Relaxed structures from a DFT study of Cl at the Σ5 (210)[001] symmetric tilt grain boundary in fcc Cu

They can include metastable forms and reference structures, such as a clean host or a free molecule. Learned potentials proposed many of the starting structures, and made any amorphous part.

A periodic cell (ClCu179), relaxed in r2SCAN with the first 30 atoms held:
180
Lattice="10.727 0 0 3.5757 7.9954 0 0 0 24.6857" pbc="T T T"
Cu 2.682 3.903 0
Cu 6.257 3.903 0
Cu 9.833 3.903 0
Cu 4.47 7.901 0
Cu 8.045 7.901 0
Cu 11.621 7.901 0
Cu 4.47 2.358 1.133
Cu 8.045 2.358 1.133
Cu 11.621 2.358 1.133
Cu 6.257 6.355 1.133
Cu 9.833 6.355 1.133
Cu 13.409 6.355 1.133
Cu 2.682 0.771 1.672
Cu 6.257 0.771 1.672
Cu 9.833 0.771 1.672
Cu 4.47 4.769 1.672
Cu 8.045 4.769 1.672
Cu 11.621 4.769 1.672
Cu 2.682 0.771 23.013
Cu 6.257 0.771 23.013
Cu 9.833 0.771 23.013
Cu 4.47 4.769 23.013
Cu 8.045 4.769 23.013
Cu 11.621 4.769 23.013
Cu 4.47 2.358 23.553
Cu 8.045 2.358 23.553
Cu 11.621 2.358 23.553
Cu 6.257 6.355 23.553
Cu 9.833 6.355 23.553
Cu 13.409 6.355 23.553
Cu 2.683 3.203 2.551
Cu 6.257 3.203 2.554
Cu 9.831 3.203 2.552
Cu 4.47 7.2 2.556
Cu 8.046 7.2 2.556
Cu 11.62 7.2 2.553
Cu 0.89 1.563 3.394
Cu 4.472 1.561 3.393
Cu 8.044 1.562 3.393
Cu 2.682 5.558 3.395
Cu 6.257 5.559 3.397
Cu 9.831 5.559 3.396
Cu 4.47 3.975 4.145
Cu 8.043 3.977 4.145
Cu 11.619 3.973 4.141
Cu 6.257 7.974 4.142
Cu 9.834 7.972 4.142
Cu 13.404 7.972 4.142
Cu 2.682 2.378 4.943
Cu 9.828 2.377 4.949
Cu 6.259 2.377 4.952
Cu 4.467 6.371 4.953
Cu 8.044 6.373 4.955
Cu 11.621 6.372 4.952
Cu 0.887 0.766 5.753
Cu 4.474 0.77 5.757
Cu 8.043 0.768 5.761
Cu 2.678 4.761 5.764
Cu 6.256 4.766 5.768
Cu 9.833 4.765 5.763
Cu 4.473 3.167 6.54
Cu 8.043 3.169 6.541
Cu 11.617 3.163 6.533
Cu 6.254 7.164 6.532
Cu 9.837 7.163 6.536
Cu 13.404 7.159 6.535
Cu 2.677 1.568 7.315
Cu 6.263 1.563 7.35
Cu 9.828 1.56 7.342
Cu 11.619 5.549 7.349
Cu 4.463 5.552 7.348
Cu 8.045 5.556 7.351
Cu 4.459 7.958 8.134
Cu 8.048 7.961 8.136
Cu 2.673 3.945 8.161
Cu 6.258 3.958 8.167
Cu 9.835 3.954 8.158
Cu 11.623 7.95 8.154
Cu 4.471 2.368 8.908
Cu 8.052 2.368 8.916
Cu 11.606 2.378 8.912
Cu 6.249 6.376 8.907
Cu 9.849 6.365 8.91
Cu 13.39 6.357 8.911
Cu 9.82 0.74 9.747
Cu 2.668 0.799 9.678
Cu 4.446 4.716 9.745
Cu 8.056 4.736 9.747
Cu 6.279 0.737 9.757
Cu 11.622 4.732 9.767
Cu 4.415 7.178 10.525
Cu 8.091 7.178 10.516
Cu 6.286 3.142 10.626
Cu 9.814 3.195 10.635
Cu 11.629 7.158 10.65
Cu 2.668 3.161 10.657
Cu 0.838 1.617 11.193
Cu 4.505 1.614 11.186
Cu 8.066 1.572 11.205
Cu 6.234 5.453 11.166
Cu 2.691 5.574 11.206
Cu 9.832 5.59 11.205
Cu 6.291 0.038 12.341
Cu 9.831 0.016 12.342
Cu 4.452 3.962 12.344
Cu 8.063 3.987 12.341
Cu 11.614 4.019 12.341
Cl 6.367 7.513 12.343
Cu 0.842 1.616 13.495
Cu 4.502 1.617 13.498
Cu 8.065 1.573 13.479
Cu 6.241 5.456 13.52
Cu 2.691 5.575 13.479
Cu 9.829 5.592 13.478
Cu 2.667 3.163 14.028
Cu 9.815 3.194 14.046
Cu 11.628 7.158 14.033
Cu 6.285 3.144 14.056
Cu 4.416 7.178 14.16
Cu 8.091 7.183 14.169
Cu 6.278 0.739 14.925
Cu 9.82 0.742 14.937
Cu 4.448 4.718 14.939
Cu 8.059 4.736 14.941
Cu 11.62 4.734 14.917
Cu 2.669 0.802 15.01
Cu 4.473 2.371 15.777
Cu 8.051 2.37 15.767
Cu 11.606 2.38 15.775
Cu 6.251 6.379 15.78
Cu 9.848 6.369 15.773
Cu 13.388 6.359 15.775
Cu 2.674 3.948 16.524
Cu 6.259 3.958 16.516
Cu 9.834 3.955 16.526
Cu 8.049 7.963 16.549
Cu 11.621 7.952 16.529
Cu 4.459 7.961 16.551
Cu 6.264 1.564 17.335
Cu 9.827 1.561 17.342
Cu 4.464 5.554 17.336
Cu 8.048 5.558 17.336
Cu 11.618 5.551 17.336
Cu 2.678 1.571 17.369
Cu 4.473 3.169 18.145
Cu 8.044 3.171 18.143
Cu 9.837 7.165 18.149
Cu 13.403 7.161 18.149
Cu 11.615 3.165 18.153
Cu 6.257 7.167 18.155
Cu 0.887 0.766 18.932
Cu 4.474 0.772 18.927
Cu 8.043 0.768 18.923
Cu 2.678 4.761 18.922
Cu 6.256 4.767 18.915
Cu 9.834 4.764 18.923
Cu 2.683 2.377 19.742
Cu 6.259 2.377 19.733
Cu 9.828 2.377 19.736
Cu 4.467 6.372 19.732
Cu 8.046 6.375 19.732
Cu 11.62 6.371 19.734
Cu 4.469 3.975 20.54
Cu 8.045 3.978 20.54
Cu 11.619 3.975 20.546
Cu 6.258 7.975 20.544
Cu 9.834 7.974 20.544
Cu 13.406 7.972 20.543
Cu 0.892 1.561 21.292
Cu 4.472 1.56 21.293
Cu 8.044 1.56 21.292
Cu 2.682 5.557 21.291
Cu 6.258 5.559 21.288
Cu 9.832 5.558 21.29
Cu 2.683 3.203 22.135
Cu 6.258 3.204 22.13
Cu 9.831 3.203 22.133
Cu 4.47 7.2 22.129
Cu 8.045 7.2 22.131
Cu 11.62 7.199 22.131

A periodic cell (ClCu179), relaxed in r2SCAN with the first 30 atoms held:
180
Lattice="10.727 0 0 3.5757 7.9954 0 0 0 24.6857" pbc="T T T"
Cu 2.682 3.903 0
Cu 6.257 3.903 0
Cu 9.833 3.903 0
Cu 4.47 7.901 0
Cu 8.045 7.901 0
Cu 11.621 7.901 0
Cu 4.47 2.358 1.133
Cu 8.045 2.358 1.133
Cu 11.621 2.358 1.133
Cu 6.257 6.355 1.133
Cu 9.833 6.355 1.133
Cu 13.409 6.355 1.133
Cu 2.682 0.771 1.672
Cu 6.257 0.771 1.672
Cu 9.833 0.771 1.672
Cu 4.47 4.769 1.672
Cu 8.045 4.769 1.672
Cu 11.621 4.769 1.672
Cu 2.682 0.771 23.013
Cu 6.257 0.771 23.013
Cu 9.833 0.771 23.013
Cu 4.47 4.769 23.013
Cu 8.045 4.769 23.013
Cu 11.621 4.769 23.013
Cu 4.47 2.358 23.553
Cu 8.045 2.358 23.553
Cu 11.621 2.358 23.553
Cu 6.257 6.355 23.553
Cu 9.833 6.355 23.553
Cu 13.409 6.355 23.553
Cu 2.681 3.2 2.555
Cu 6.258 3.2 2.557
Cu 9.833 3.2 2.557
Cu 4.469 7.198 2.555
Cu 8.044 7.197 2.555
Cu 11.622 7.198 2.555
Cu 0.893 1.558 3.395
Cu 4.469 1.559 3.396
Cu 8.044 1.557 3.396
Cu 2.681 5.556 3.396
Cu 6.257 5.554 3.396
Cu 9.832 5.557 3.392
Cu 4.469 3.97 4.144
Cu 8.044 3.97 4.148
Cu 11.62 3.971 4.145
Cu 6.254 7.967 4.141
Cu 9.835 7.966 4.142
Cu 13.408 7.968 4.145
Cu 2.681 2.369 4.953
Cu 6.257 2.368 4.955
Cu 9.831 2.368 4.956
Cu 4.469 6.367 4.953
Cu 8.044 6.367 4.956
Cu 11.621 6.367 4.956
Cu 0.889 0.759 5.765
Cu 4.469 0.754 5.756
Cu 8.047 0.76 5.765
Cu 2.682 4.759 5.765
Cu 6.255 4.757 5.764
Cu 9.832 4.763 5.752
Cu 4.468 3.158 6.54
Cu 8.044 3.159 6.54
Cu 11.619 3.16 6.537
Cu 6.256 7.153 6.542
Cu 9.832 7.157 6.542
Cu 13.408 7.157 6.543
Cu 2.694 1.543 7.333
Cu 6.243 1.541 7.338
Cu 8.042 5.549 7.346
Cu 11.618 5.55 7.35
Cu 9.83 1.558 7.365
Cu 4.47 5.549 7.351
Cu 9.829 3.949 8.142
Cu 2.686 3.94 8.159
Cu 6.252 3.947 8.158
Cu 8.041 7.945 8.165
Cu 11.615 7.946 8.166
Cu 4.473 7.953 8.159
Cu 4.471 2.36 8.918
Cu 8.012 2.355 8.894
Cu 11.648 2.357 8.89
Cu 13.421 6.349 8.91
Cu 6.245 6.373 8.918
Cu 9.826 6.353 8.913
Cu 9.831 0.684 9.729
Cu 8.015 4.756 9.723
Cu 11.639 4.752 9.728
Cu 2.689 0.735 9.754
Cu 6.244 0.722 9.755
Cu 4.474 4.727 9.755
Cu 2.687 3.165 10.629
Cu 6.253 3.164 10.633
Cu 11.636 7.138 10.645
Cu 4.471 7.156 10.639
Cu 8.021 7.167 10.651
Cu 0.922 1.527 11.179
Cu 8.009 1.508 11.181
Cu 4.469 1.579 11.205
Cu 2.705 5.567 11.201
Cu 6.241 5.578 11.203
Cu 9.819 5.649 11.208
Cl 9.818 3.177 11.416
Cu 2.669 0.042 12.343
Cu 6.252 0.02 12.349
Cu 4.473 4.008 12.338
Cu 13.422 7.963 12.349
Cu 7.879 4.15 12.448
Cu 11.777 4.145 12.441
Cu 0.929 1.601 13.489
Cu 4.47 1.589 13.478
Cu 8 1.583 13.49
Cu 2.734 5.605 13.492
Cu 6.2 5.62 13.488
Cu 9.83 5.642 13.511
Cu 8.019 7.181 14.022
Cu 11.639 7.182 14.029
Cu 2.711 3.187 14.071
Cu 6.226 3.19 14.073
Cu 4.468 7.212 14.059
Cu 9.825 3.201 14.153
Cu 6.24 0.736 14.926
Cu 2.692 0.751 14.931
Cu 9.83 0.763 14.903
Cu 8.022 4.775 14.937
Cu 11.636 4.772 14.934
Cu 4.469 4.762 14.956
Cu 4.468 2.389 15.767
Cu 8.029 2.396 15.76
Cu 11.629 2.398 15.761
Cu 6.247 6.397 15.774
Cu 9.831 6.392 15.779
Cu 13.412 6.401 15.771
Cu 2.684 3.978 16.535
Cu 6.249 3.977 16.536
Cu 9.831 3.988 16.536
Cu 4.465 7.982 16.525
Cu 8.042 7.965 16.522
Cu 11.621 7.973 16.51
Cu 2.682 1.575 17.33
Cu 6.255 1.574 17.326
Cu 9.829 1.579 17.321
Cu 4.466 5.58 17.344
Cu 8.038 5.578 17.337
Cu 11.625 5.579 17.336
Cu 4.468 3.18 18.147
Cu 8.044 3.182 18.14
Cu 11.619 3.181 18.141
Cu 6.254 7.181 18.15
Cu 9.834 7.18 18.147
Cu 13.407 7.184 18.144
Cu 0.892 0.782 18.917
Cu 4.469 0.778 18.914
Cu 8.043 0.78 18.912
Cu 2.68 4.78 18.922
Cu 6.256 4.778 18.923
Cu 9.832 4.78 18.919
Cu 2.68 2.385 19.728
Cu 6.258 2.384 19.727
Cu 9.831 2.385 19.727
Cu 4.467 6.386 19.735
Cu 8.044 6.383 19.733
Cu 11.62 6.384 19.732
Cu 4.468 3.984 20.54
Cu 8.046 3.982 20.537
Cu 11.62 3.984 20.537
Cu 6.258 7.984 20.54
Cu 9.832 7.982 20.54
Cu 13.407 7.983 20.539
Cu 0.893 1.566 21.288
Cu 4.47 1.567 21.287
Cu 8.045 1.566 21.287
Cu 2.681 5.564 21.291
Cu 6.258 5.564 21.29
Cu 9.833 5.564 21.289
Cu 2.681 3.205 22.129
Cu 6.258 3.206 22.128
Cu 9.833 3.206 22.13
Cu 4.47 7.205 22.131
Cu 8.045 7.204 22.131
Cu 11.62 7.204 22.131

A periodic cell (ClCu180), relaxed in r2SCAN with the first 30 atoms held:
181
Lattice="10.727 0 0 3.5757 7.9954 0 0 0 24.6857" pbc="T T T"
Cu 2.682 3.903 0
Cu 6.257 3.903 0
Cu 9.833 3.903 0
Cu 4.47 7.901 0
Cu 8.045 7.901 0
Cu 11.621 7.901 0
Cu 4.47 2.358 1.133
Cu 8.045 2.358 1.133
Cu 11.621 2.358 1.133
Cu 6.257 6.355 1.133
Cu 9.833 6.355 1.133
Cu 13.409 6.355 1.133
Cu 2.682 0.771 1.672
Cu 6.257 0.771 1.672
Cu 9.833 0.771 1.672
Cu 4.47 4.769 1.672
Cu 8.045 4.769 1.672
Cu 11.621 4.769 1.672
Cu 2.682 0.771 23.013
Cu 6.257 0.771 23.013
Cu 9.833 0.771 23.013
Cu 4.47 4.769 23.013
Cu 8.045 4.769 23.013
Cu 11.621 4.769 23.013
Cu 4.47 2.358 23.553
Cu 8.045 2.358 23.553
Cu 11.621 2.358 23.553
Cu 6.257 6.355 23.553
Cu 9.833 6.355 23.553
Cu 13.409 6.355 23.553
Cu 2.679 3.204 2.549
Cu 6.255 3.207 2.546
Cu 4.466 7.205 2.547
Cu 8.042 7.205 2.548
Cu 11.62 7.206 2.544
Cu 9.83 3.206 2.554
Cu 0.883 1.564 3.39
Cu 4.463 1.563 3.386
Cu 8.041 1.566 3.392
Cu 2.675 5.563 3.386
Cu 6.246 5.565 3.385
Cu 9.828 5.566 3.382
Cu 4.458 3.98 4.129
Cu 8.036 3.983 4.13
Cu 11.616 3.981 4.13
Cu 6.243 7.979 4.135
Cu 9.831 7.978 4.136
Cu 13.4 7.98 4.136
Cu 2.671 2.378 4.939
Cu 6.244 2.381 4.933
Cu 4.451 6.383 4.937
Cu 8.03 6.383 4.932
Cu 11.618 6.382 4.937
Cu 9.825 2.382 4.955
Cu 4.454 0.769 5.74
Cu 2.673 4.772 5.748
Cu 6.233 4.778 5.738
Cu 9.828 4.783 5.724
Cu 0.873 0.776 5.758
Cu 8.042 0.773 5.758
Cu 4.451 3.173 6.515
Cu 8.021 3.176 6.504
Cu 11.617 3.18 6.513
Cu 6.225 7.175 6.522
Cu 9.826 7.165 6.521
Cu 13.398 7.176 6.531
Cu 2.666 1.581 7.33
Cu 6.235 1.565 7.307
Cu 4.442 5.577 7.33
Cu 8.016 5.575 7.303
Cu 11.626 5.577 7.33
Cu 9.807 1.572 7.366
Cu 9.81 3.995 8.047
Cu 2.673 3.976 8.148
Cu 6.226 3.981 8.109
Cu 8.035 7.945 8.105
Cu 11.601 7.958 8.147
Cu 4.435 7.985 8.162
Cu 4.483 2.388 8.898
Cu 7.972 2.384 8.873
Cu 11.588 2.397 8.886
Cu 6.211 6.394 8.902
Cu 9.817 6.355 8.896
Cu 13.394 6.409 8.927
Cu 2.76 0.735 9.653
Cu 6.217 0.718 9.686
Cu 4.473 4.776 9.737
Cu 7.963 4.815 9.679
Cu 11.612 4.76 9.73
Cu 9.774 0.778 9.807
Cu 9.707 3.311 10.325
Cu 2.774 3.24 10.568
Cu 6.236 3.228 10.585
Cu 4.429 7.149 10.616
Cu 11.568 7.147 10.609
Cu 8.046 7.176 10.593
Cu 4.572 1.584 11.215
Cu 7.88 1.554 11.176
Cu 2.669 5.562 11.208
Cu 6.253 5.599 11.219
Cu 9.781 5.576 11.205
Cl 1.467 1.505 11.477
Cu 9.939 2.091 12.223
Cu 8.077 3.937 12.331
Cu 4.504 3.984 12.37
Cu 11.569 4.211 12.382
Cu 13.223 7.714 12.409
Cu 9.783 7.93 12.37
Cu 6.499 7.791 12.488
Cu 4.513 1.536 13.511
Cu 7.996 1.489 13.507
Cu 2.712 5.49 13.507
Cu 6.327 5.494 13.5
Cu 9.789 5.502 13.507
Cu 0.981 1.493 13.676
Cu 2.744 3.14 14.142
Cu 6.279 3.122 14.077
Cu 4.51 7.066 14.078
Cu 11.566 7.066 14.118
Cu 8.101 7.102 14.163
Cu 9.84 3.16 14.278
Cu 9.821 0.668 14.916
Cu 2.764 0.677 15.005
Cu 6.266 0.689 14.986
Cu 4.514 4.689 14.957
Cu 8.043 4.682 15.005
Cu 11.645 4.688 14.972
Cu 4.502 2.327 15.808
Cu 8.032 2.317 15.807
Cu 6.276 6.318 15.797
Cu 9.842 6.301 15.812
Cu 13.426 6.326 15.778
Cu 11.658 2.346 15.854
Cu 4.484 7.922 16.52
Cu 2.716 3.928 16.569
Cu 6.263 3.913 16.566
Cu 9.841 3.924 16.616
Cu 8.077 7.903 16.59
Cu 11.635 7.905 16.551
Cu 9.838 1.522 17.344
Cu 2.71 1.528 17.378
Cu 6.269 1.52 17.378
Cu 4.482 5.53 17.353
Cu 8.048 5.52 17.382
Cu 11.644 5.52 17.363
Cu 4.485 3.137 18.179
Cu 8.047 3.133 18.178
Cu 11.64 3.141 18.188
Cu 6.261 7.138 18.162
Cu 9.855 7.125 18.177
Cu 13.427 7.135 18.153
Cu 0.9 0.744 18.925
Cu 8.059 0.737 18.938
Cu 2.699 4.741 18.946
Cu 6.26 4.741 18.946
Cu 4.482 0.737 18.954
Cu 9.843 4.743 18.96
Cu 9.841 2.354 19.743
Cu 11.639 6.35 19.749
Cu 4.476 6.354 19.747
Cu 2.692 2.354 19.758
Cu 6.266 2.352 19.757
Cu 8.05 6.355 19.751
Cu 6.258 7.958 20.55
Cu 13.418 7.957 20.547
Cu 4.475 3.958 20.56
Cu 8.05 3.96 20.558
Cu 11.63 3.96 20.56
Cu 9.844 7.954 20.557
Cu 0.897 1.548 21.296
Cu 4.475 1.546 21.304
Cu 8.055 1.547 21.3
Cu 2.692 5.547 21.303
Cu 6.262 5.548 21.3
Cu 9.84 5.55 21.303
Cu 2.683 3.197 22.143
Cu 6.261 3.197 22.14
Cu 9.836 3.196 22.137
Cu 4.472 7.196 22.138
Cu 8.046 7.194 22.137
Cu 11.627 7.193 22.137

A periodic cell (ClCu180), relaxed in r2SCAN with the first 30 atoms held:
181
Lattice="10.727 0 0 3.5757 7.9954 0 0 0 24.6857" pbc="T T T"
Cu 2.682 3.903 0
Cu 6.257 3.903 0
Cu 9.833 3.903 0
Cu 4.47 7.901 0
Cu 8.045 7.901 0
Cu 11.621 7.901 0
Cu 4.47 2.358 1.133
Cu 8.045 2.358 1.133
Cu 11.621 2.358 1.133
Cu 6.257 6.355 1.133
Cu 9.833 6.355 1.133
Cu 13.409 6.355 1.133
Cu 2.682 0.771 1.672
Cu 6.257 0.771 1.672
Cu 9.833 0.771 1.672
Cu 4.47 4.769 1.672
Cu 8.045 4.769 1.672
Cu 11.621 4.769 1.672
Cu 2.682 0.771 23.013
Cu 6.257 0.771 23.013
Cu 9.833 0.771 23.013
Cu 4.47 4.769 23.013
Cu 8.045 4.769 23.013
Cu 11.621 4.769 23.013
Cu 4.47 2.358 23.553
Cu 8.045 2.358 23.553
Cu 11.621 2.358 23.553
Cu 6.257 6.355 23.553
Cu 9.833 6.355 23.553
Cu 13.409 6.355 23.553
Cu 2.682 3.197 2.545
Cu 6.257 3.196 2.546
Cu 9.835 3.198 2.545
Cu 4.469 7.192 2.545
Cu 8.044 7.192 2.546
Cu 11.623 7.191 2.551
Cu 0.895 1.547 3.382
Cu 4.466 1.548 3.382
Cu 8.049 1.55 3.378
Cu 2.681 5.544 3.388
Cu 6.257 5.541 3.384
Cu 9.835 5.545 3.39
Cu 4.465 3.956 4.13
Cu 8.049 3.955 4.134
Cu 11.622 3.957 4.137
Cu 6.255 7.954 4.128
Cu 9.832 7.954 4.123
Cu 13.414 7.955 4.129
Cu 2.677 2.354 4.933
Cu 6.255 2.353 4.928
Cu 9.84 2.353 4.932
Cu 4.471 6.346 4.931
Cu 8.04 6.346 4.931
Cu 11.625 6.348 4.947
Cu 0.899 0.741 5.742
Cu 4.46 0.739 5.73
Cu 8.049 0.746 5.714
Cu 6.255 4.728 5.738
Cu 2.68 4.737 5.752
Cu 9.837 4.732 5.75
Cu 4.46 3.129 6.513
Cu 8.051 3.122 6.518
Cu 11.625 3.135 6.531
Cu 6.252 7.127 6.509
Cu 9.824 7.126 6.498
Cu 13.426 7.132 6.51
Cu 2.679 1.525 7.323
Cu 6.245 1.517 7.298
Cu 9.848 1.527 7.316
Cu 4.481 5.513 7.318
Cu 8.034 5.505 7.307
Cu 11.622 5.518 7.345
Cu 11.622 7.93 8.037
Cu 2.685 3.919 8.141
Cu 6.253 3.886 8.111
Cu 9.832 3.906 8.138
Cu 4.485 7.914 8.13
Cu 8.032 7.908 8.099
Cu 4.467 2.314 8.885
Cu 8.035 2.294 8.885
Cu 11.631 2.332 8.91
Cu 6.261 6.309 8.879
Cu 9.794 6.31 8.857
Cu 13.445 6.313 8.871
Cu 2.698 0.676 9.721
Cu 6.227 0.705 9.686
Cu 9.85 0.689 9.7
Cu 4.513 4.665 9.709
Cu 8.004 4.65 9.685
Cu 11.61 4.692 9.757
Cu 11.599 7.169 10.308
Cu 8.051 7.107 10.531
Cu 2.716 3.1 10.568
Cu 6.255 3.086 10.61
Cu 9.794 3.077 10.566
Cu 4.509 7.082 10.596
Cu 0.912 1.457 11.143
Cu 4.468 1.511 11.185
Cu 8.03 1.485 11.181
Cu 2.773 5.473 11.159
Cu 6.286 5.491 11.18
Cu 9.703 5.457 11.153
Cu 11.621 3.899 12.189
Cu 13.329 7.872 12.218
Cu 4.512 3.947 12.317
Cu 8.001 3.904 12.315
Cu 6.418 7.824 12.263
Cu 9.772 7.97 12.326
Cu 11.574 6.209 12.362
Cl 0.841 1.817 13.336
Cu 7.998 1.542 13.472
Cu 4.491 1.577 13.467
Cu 2.819 5.593 13.504
Cu 6.28 5.565 13.466
Cu 9.644 5.563 13.507
Cu 2.774 3.235 14.105
Cu 6.258 3.163 14.06
Cu 9.71 3.215 14.123
Cu 4.54 7.168 14.085
Cu 7.997 7.206 14.117
Cu 11.62 7.269 14.35
Cu 11.607 4.809 14.881
Cu 2.707 0.77 14.974
Cu 6.219 0.763 14.985
Cu 9.84 0.764 14.997
Cu 4.53 4.742 14.966
Cu 7.979 4.736 14.998
Cu 4.469 2.383 15.778
Cu 8.023 2.357 15.781
Cu 11.631 2.43 15.831
Cu 6.251 6.387 15.786
Cu 9.787 6.384 15.801
Cu 13.458 6.397 15.795
Cu 2.683 3.995 16.521
Cu 9.826 3.978 16.532
Cu 6.247 3.95 16.57
Cu 4.488 7.98 16.553
Cu 8.026 7.968 16.575
Cu 11.616 7.986 16.638
Cu 11.621 5.577 17.322
Cu 2.681 1.587 17.356
Cu 6.239 1.573 17.373
Cu 9.843 1.585 17.362
Cu 4.48 5.567 17.365
Cu 8.027 5.566 17.368
Cu 4.456 3.175 18.167
Cu 8.045 3.17 18.159
Cu 11.624 3.194 18.17
Cu 6.252 7.172 18.176
Cu 9.821 7.172 18.174
Cu 13.422 7.176 18.172
Cu 0.898 0.78 18.943
Cu 4.459 0.774 18.948
Cu 2.679 4.779 18.926
Cu 6.254 4.766 18.944
Cu 9.832 4.774 18.924
Cu 8.046 0.784 18.963
Cu 2.677 2.385 19.748
Cu 9.837 2.386 19.746
Cu 11.619 6.38 19.735
Cu 6.252 2.384 19.751
Cu 4.469 6.38 19.751
Cu 8.043 6.376 19.754
Cu 11.62 3.984 20.548
Cu 4.464 3.983 20.553
Cu 8.047 3.977 20.55
Cu 6.255 7.979 20.559
Cu 9.831 7.978 20.555
Cu 13.409 7.98 20.554
Cu 0.893 1.566 21.302
Cu 4.466 1.567 21.3
Cu 8.046 1.567 21.305
Cu 2.677 5.563 21.295
Cu 6.257 5.561 21.298
Cu 9.835 5.561 21.295
Cu 2.68 3.207 22.138
Cu 6.257 3.207 22.138
Cu 9.835 3.206 22.136
Cu 4.469 7.203 22.139
Cu 8.045 7.203 22.139
Cu 11.621 7.203 22.136

A periodic cell (ClCu180), relaxed in r2SCAN with the first 30 atoms held:
181
Lattice="10.727 0 0 3.5757 7.9954 0 0 0 24.6857" pbc="T T T"
Cu 2.682 3.903 0
Cu 6.257 3.903 0
Cu 9.833 3.903 0
Cu 4.47 7.901 0
Cu 8.045 7.901 0
Cu 11.621 7.901 0
Cu 4.47 2.358 1.133
Cu 8.045 2.358 1.133
Cu 11.621 2.358 1.133
Cu 6.257 6.355 1.133
Cu 9.833 6.355 1.133
Cu 13.409 6.355 1.133
Cu 2.682 0.771 1.672
Cu 6.257 0.771 1.672
Cu 9.833 0.771 1.672
Cu 4.47 4.769 1.672
Cu 8.045 4.769 1.672
Cu 11.621 4.769 1.672
Cu 2.682 0.771 23.013
Cu 6.257 0.771 23.013
Cu 9.833 0.771 23.013
Cu 4.47 4.769 23.013
Cu 8.045 4.769 23.013
Cu 11.621 4.769 23.013
Cu 4.47 2.358 23.553
Cu 8.045 2.358 23.553
Cu 11.621 2.358 23.553
Cu 6.257 6.355 23.553
Cu 9.833 6.355 23.553
Cu 13.409 6.355 23.553
Cu 2.682 3.201 2.546
Cu 6.258 3.202 2.547
Cu 9.833 3.201 2.548
Cu 4.469 7.199 2.544
Cu 8.046 7.198 2.547
Cu 11.619 7.198 2.545
Cu 0.892 1.558 3.386
Cu 4.471 1.558 3.384
Cu 8.044 1.555 3.385
Cu 2.681 5.553 3.383
Cu 6.258 5.555 3.389
Cu 9.832 5.553 3.387
Cu 4.469 3.968 4.131
Cu 8.046 3.97 4.132
Cu 11.617 3.968 4.13
Cu 6.256 7.966 4.127
Cu 9.833 7.965 4.132
Cu 13.405 7.968 4.126
Cu 2.681 2.368 4.934
Cu 6.26 2.366 4.933
Cu 9.827 2.368 4.937
Cu 4.466 6.366 4.929
Cu 8.047 6.365 4.939
Cu 11.621 6.366 4.931
Cu 0.887 0.759 5.738
Cu 4.469 0.755 5.736
Cu 8.044 0.759 5.745
Cu 2.679 4.754 5.734
Cu 6.257 4.75 5.743
Cu 9.832 4.758 5.749
Cu 4.475 3.144 6.514
Cu 8.043 3.156 6.521
Cu 11.613 3.153 6.513
Cu 6.252 7.145 6.507
Cu 9.841 7.152 6.519
Cu 13.406 7.158 6.509
Cu 2.674 1.533 7.309
Cu 6.258 1.548 7.318
Cu 9.828 1.555 7.329
Cu 4.463 5.542 7.301
Cu 8.039 5.546 7.325
Cu 11.633 5.548 7.317
Cu 2.685 3.917 8.092
Cu 6.251 3.946 8.129
Cu 9.832 3.953 8.13
Cu 4.463 7.943 8.115
Cu 8.035 7.929 8.097
Cu 11.632 7.954 8.134
Cu 4.445 2.323 8.883
Cu 11.643 2.343 8.885
Cu 8.031 2.38 8.907
Cu 9.857 6.344 8.875
Cu 6.212 6.354 8.882
Cu 13.425 6.351 8.873
Cu 2.675 0.719 9.723
Cu 6.234 0.704 9.69
Cu 9.843 0.759 9.718
Cu 4.408 4.695 9.669
Cu 11.7 4.703 9.697
Cu 8.023 4.793 9.734
Cu 6.176 3.153 10.512
Cu 9.922 3.17 10.483
Cu 11.72 7.131 10.547
Cu 8.026 7.174 10.471
Cu 2.697 3.123 10.61
Cu 4.406 7.207 10.569
Cu 7.963 1.388 11.153
Cu 4.479 1.534 11.199
Cu 0.921 1.56 11.203
Cu 2.727 5.541 11.197
Cu 6.024 5.561 11.159
Cu 10.035 5.595 11.15
Cl 8.414 3.291 12.339
Cu 4.429 3.917 12.342
Cu 11.74 3.98 12.342
Cu 8.022 5.778 12.344
Cu 6.27 7.924 12.341
Cu 9.773 7.871 12.346
Cu 13.437 7.947 12.34
Cu 7.972 1.39 13.533
Cu 4.478 1.534 13.487
Cu 0.917 1.561 13.481
Cu 2.726 5.539 13.488
Cu 6.027 5.559 13.53
Cu 10.033 5.595 13.539
Cu 2.697 3.122 14.074
Cu 11.721 7.131 14.134
Cu 4.405 7.206 14.113
Cu 6.176 3.153 14.173
Cu 9.92 3.171 14.203
Cu 8.026 7.174 14.215
Cu 2.672 0.719 14.96
Cu 6.236 0.706 14.993
Cu 9.845 0.758 14.971
Cu 4.408 4.695 15.015
Cu 11.699 4.704 14.987
Cu 8.023 4.794 14.953
Cu 4.444 2.323 15.804
Cu 11.642 2.346 15.799
Cu 8.032 2.382 15.78
Cu 9.859 6.346 15.812
Cu 6.212 6.355 15.806
Cu 13.424 6.352 15.81
Cu 2.683 3.917 16.591
Cu 6.251 3.947 16.556
Cu 9.832 3.955 16.555
Cu 4.463 7.943 16.569
Cu 8.035 7.931 16.589
Cu 11.632 7.953 16.55
Cu 2.673 1.533 17.375
Cu 6.258 1.549 17.367
Cu 9.829 1.556 17.359
Cu 4.461 5.542 17.384
Cu 8.039 5.548 17.36
Cu 11.633 5.548 17.368
Cu 4.474 3.145 18.172
Cu 8.045 3.158 18.166
Cu 11.613 3.155 18.172
Cu 6.251 7.146 18.18
Cu 9.841 7.153 18.167
Cu 13.406 7.159 18.175
Cu 0.889 0.758 18.947
Cu 8.045 0.759 18.938
Cu 6.258 4.75 18.942
Cu 9.832 4.759 18.936
Cu 4.469 0.756 18.951
Cu 2.68 4.753 18.951
Cu 9.828 2.369 19.749
Cu 8.047 6.365 19.747
Cu 2.68 2.367 19.751
Cu 6.261 2.366 19.752
Cu 4.466 6.366 19.758
Cu 11.622 6.366 19.753
Cu 4.471 3.967 20.555
Cu 8.046 3.97 20.553
Cu 11.617 3.97 20.556
Cu 6.256 7.967 20.56
Cu 9.832 7.965 20.554
Cu 13.407 7.968 20.559
Cu 0.891 1.557 21.3
Cu 4.47 1.557 21.302
Cu 8.045 1.555 21.3
Cu 2.681 5.552 21.303
Cu 6.26 5.554 21.297
Cu 9.833 5.553 21.299
Cu 2.681 3.2 22.139
Cu 6.259 3.202 22.138
Cu 9.832 3.201 22.139
Cu 4.469 7.199 22.142
Cu 8.046 7.198 22.139
Cu 11.619 7.199 22.14
